Relaxed surfaces of BaRh4Ge3 (P4/mmm)

Miller indices refer to the conventional cell with roughly a = 4.1 Å, c = 9.2 Å. A slab's termination, or an adsorbate's site, needn't be the most stable one. Unless it was free, the lattice is the bulk crystal's, which may come from another functional.

A (001) slab (4 Ba, 12 Ge and 16 Rh atoms), relaxed in r2SCAN:
32
Lattice="5.8526 0 0 0 5.8526 0 0 0 33.4581" pbc="T T F"
Ba 0 0 8.204
Ge 2.926 0 9.688
Ge 0 2.926 9.688
Rh 1.478 1.478 10.903
Rh 4.375 1.478 10.903
Rh 1.478 4.375 10.903
Rh 4.375 4.375 10.903
Ge 0 0 12.287
Ge 2.926 2.926 12.346
Rh 1.457 1.457 13.736
Rh 4.395 1.457 13.736
Rh 1.457 4.395 13.736
Rh 4.395 4.395 13.736
Ge 2.926 0 14.958
Ge 0 2.926 14.958
Ba 0 0 16.729
Ba 2.926 2.926 16.729
Ge 2.926 0 18.5
Ge 0 2.926 18.5
Rh 1.457 1.457 19.722
Rh 4.395 1.457 19.722
Rh 1.457 4.395 19.722
Rh 4.395 4.395 19.722
Ge 2.926 2.926 21.112
Ge 0 0 21.171
Rh 1.478 1.478 22.555
Rh 4.375 1.478 22.555
Rh 1.478 4.375 22.555
Rh 4.375 4.375 22.555
Ge 2.926 0 23.77
Ge 0 2.926 23.77
Ba 0 0 25.254

A (001) slab with Ba beyond the crystal's formula (3 Ba, 6 Ge and 8 Rh atoms), relaxed in r2SCAN:
17
Lattice="4.1384 0 0 0 4.1384 0 0 0 33.4581" pbc="T T F"
Ba 0 0 8.091
Ge 2.069 2.069 9.62
Rh 2.069 0 10.887
Rh 0 2.069 10.887
Ge 0 0 12.308
Rh 2.069 0 13.733
Rh 0 2.069 13.733
Ge 2.069 2.069 14.951
Ba 0 0 16.729
Ge 2.069 2.069 18.507
Rh 2.069 0 19.725
Rh 0 2.069 19.725
Ge 0 0 21.15
Rh 2.069 0 22.571
Rh 0 2.069 22.571
Ge 2.069 2.069 23.838
Ba 0 0 25.367

A (001) slab with Ge beyond the crystal's formula (2 Ba, 7 Ge and 8 Rh atoms), relaxed in r2SCAN:
17
Lattice="4.1384 0 0 0 4.1384 0 0 0 33.4581" pbc="T T F"
Ge 0 0 8.089
Rh 2.069 0 9.336
Rh 0 2.069 9.336
Ge 2.069 2.069 10.576
Ba 0 0 12.321
Ge 2.069 2.069 14.091
Rh 2.069 0 15.306
Rh 0 2.069 15.306
Ge 0 0 16.729
Rh 2.069 0 18.152
Rh 0 2.069 18.152
Ge 2.069 2.069 19.367
Ba 0 0 21.137
Ge 2.069 2.069 22.882
Rh 2.069 0 24.123
Rh 0 2.069 24.123
Ge 0 0 25.369
